Relaxed crystal structures

TeBrO3F5 (P21/c), relaxed in r2SCAN+rVV10:
{"group": "P2_1/c", "cell": {"a": 5.049, "b": 5.972, "c": 19.235, "beta": 90.89}, "sites": [["Te", "4e", 0.2504, 0.2145, 0.4111], ["Br", "4e", 0.251, 0.1695, 0.7383], ["O", "4e", 0.0616, 0.7216, 0.7579], ["O", "4e", 0.3922, 0.1767, 0.3214], ["O", "4e", 0.3897, 0.1647, 0.1845], ["F", "4e", 0.0632, 0.5729, 0.1161], ["F", "4e", 0.1028, 0.0129, 0.8864], ["F", "4e", 0.1097, 0.243, 0.4981], ["F", "4e", 0.39, 0.5601, 0.9354], ["F", "4e", 0.4483, 0.6429, 0.5568]]}

K2TeOF4 (Cmcm), relaxed in r2SCAN+rVV10:
{"group": "Cmcm", "cell": {"a": 6.2, "b": 13.162, "c": 6.586}, "sites": [["K", "4c", 0, 0.0553, 0.25], ["K", "4c", 0, 0.7441, 0.25], ["Te", "4c", 0, 0.3952, 0.25], ["O", "4c", 0, 0.259, 0.25], ["F", "16h", 0.2424, 0.3895, 0.0338]]}

K2TeOF4 (C2/c), relaxed in r2SCAN+rVV10:
{"group": "C2/c", "cell": {"a": 6.159, "b": 13.706, "c": 6.519, "beta": 88.89}, "sites": [["K", "4e", 0, 0.07, 0.25], ["K", "4e", 0, 0.7475, 0.25], ["Te", "4e", 0, 0.4004, 0.25], ["O", "4e", 0, 0.2689, 0.25], ["F", "8f", 0.299, 0.3986, 0.0938], ["F", "8f", 0.8323, 0.3946, -0.023]]}

HgTe2O2F10 (C2/c), relaxed in r2SCAN+rVV10:
{"group": "C2/c", "cell": {"a": 18.613, "b": 8.723, "c": 5.493, "beta": 94.26}, "sites": [["Hg", "4e", 0, 0.1275, 0.25], ["Te", "8f", 0.1303, 0.2579, 0.6602], ["O", "8f", 0.0675, 0.1013, 0.5563], ["F", "8f", 0.0699, 0.4046, 0.5073], ["F", "8f", 0.0822, 0.2814, 0.9451], ["F", "8f", 0.1806, 0.2462, 0.3831], ["F", "8f", 0.1913, 0.1198, 0.8234], ["F", "8f", 0.1898, 0.4147, 0.7724]]}

KTeF5 (Pbcm), relaxed in r2SCAN+rVV10:
{"group": "Pbcm", "cell": {"a": 4.582, "b": 8.957, "c": 11.216}, "sites": [["K", "4c", 0.0335, 0.25, 0], ["Te", "4d", 0.396, 0.0537, 0.25], ["F", "4d", 0.1199, 0.2122, 0.25], ["F", "8e", 0.1183, 0.5148, 0.6267], ["F", "8e", 0.4469, 0.686, 0.1242]]}

NdTeF (P4/nmm), relaxed in r2SCAN+rVV10:
{"group": "P4/nmm", "origin": 2, "cell": {"a": 4.2, "c": 7.523}, "sites": [["Nd", "2c", 0.25, 0.25, 0.1961], ["Te", "2c", 0.25, 0.25, 0.6448], ["F", "2a", 0.75, 0.25, 0]]}

TlTeF5 (Pnma), relaxed in r2SCAN+rVV10:
{"group": "Pnma", "cell": {"a": 16.562, "b": 6.104, "c": 4.615}, "sites": [["Tl", "4c", 0.0596, 0.25, 0.1857], ["Te", "4c", 0.3336, 0.25, 0.0357], ["F", "4c", 0.4263, 0.25, 0.7856], ["F", "8d", 0.0965, 0.5147, 0.7086], ["F", "8d", 0.1991, 0.5294, 0.2463]]}

NaTeF5 (Pnma), relaxed in r2SCAN+rVV10:
{"group": "Pnma", "cell": {"a": 10.179, "b": 5.816, "c": 6.936}, "sites": [["Na", "4c", 0.0021, 0.25, 0.1834], ["Te", "4c", 0.2368, 0.25, 0.6503], ["F", "4c", 0.1972, 0.25, 0.3814], ["F", "8d", 0.1004, 0.015, 0.6386], ["F", "8d", 0.1332, 0.5222, 0.0471]]}

CsTeF5 (Pnma), relaxed in r2SCAN+rVV10:
{"group": "Pnma", "cell": {"a": 9.685, "b": 6.634, "c": 8.219}, "sites": [["Cs", "4c", 0.1662, 0.25, 0.1331], ["Te", "4c", 0.0715, 0.25, 0.635], ["F", "4c", 0.2631, 0.25, 0.6839], ["F", "8d", 0.0783, 0.0362, 0.8041], ["F", "8d", 0.1385, 0.0473, 0.4739]]}

Cs2TeOF4 (Cmcm), relaxed in r2SCAN+rVV10:
{"group": "Cmcm", "cell": {"a": 6.641, "b": 14.069, "c": 7.179}, "sites": [["Cs", "4c", 0, 0.0566, 0.25], ["Cs", "4c", 0, 0.7394, 0.25], ["Te", "4c", 0, 0.3948, 0.25], ["O", "4c", 0, 0.267, 0.25], ["F", "16h", 0.2253, 0.3911, 0.0495]]}
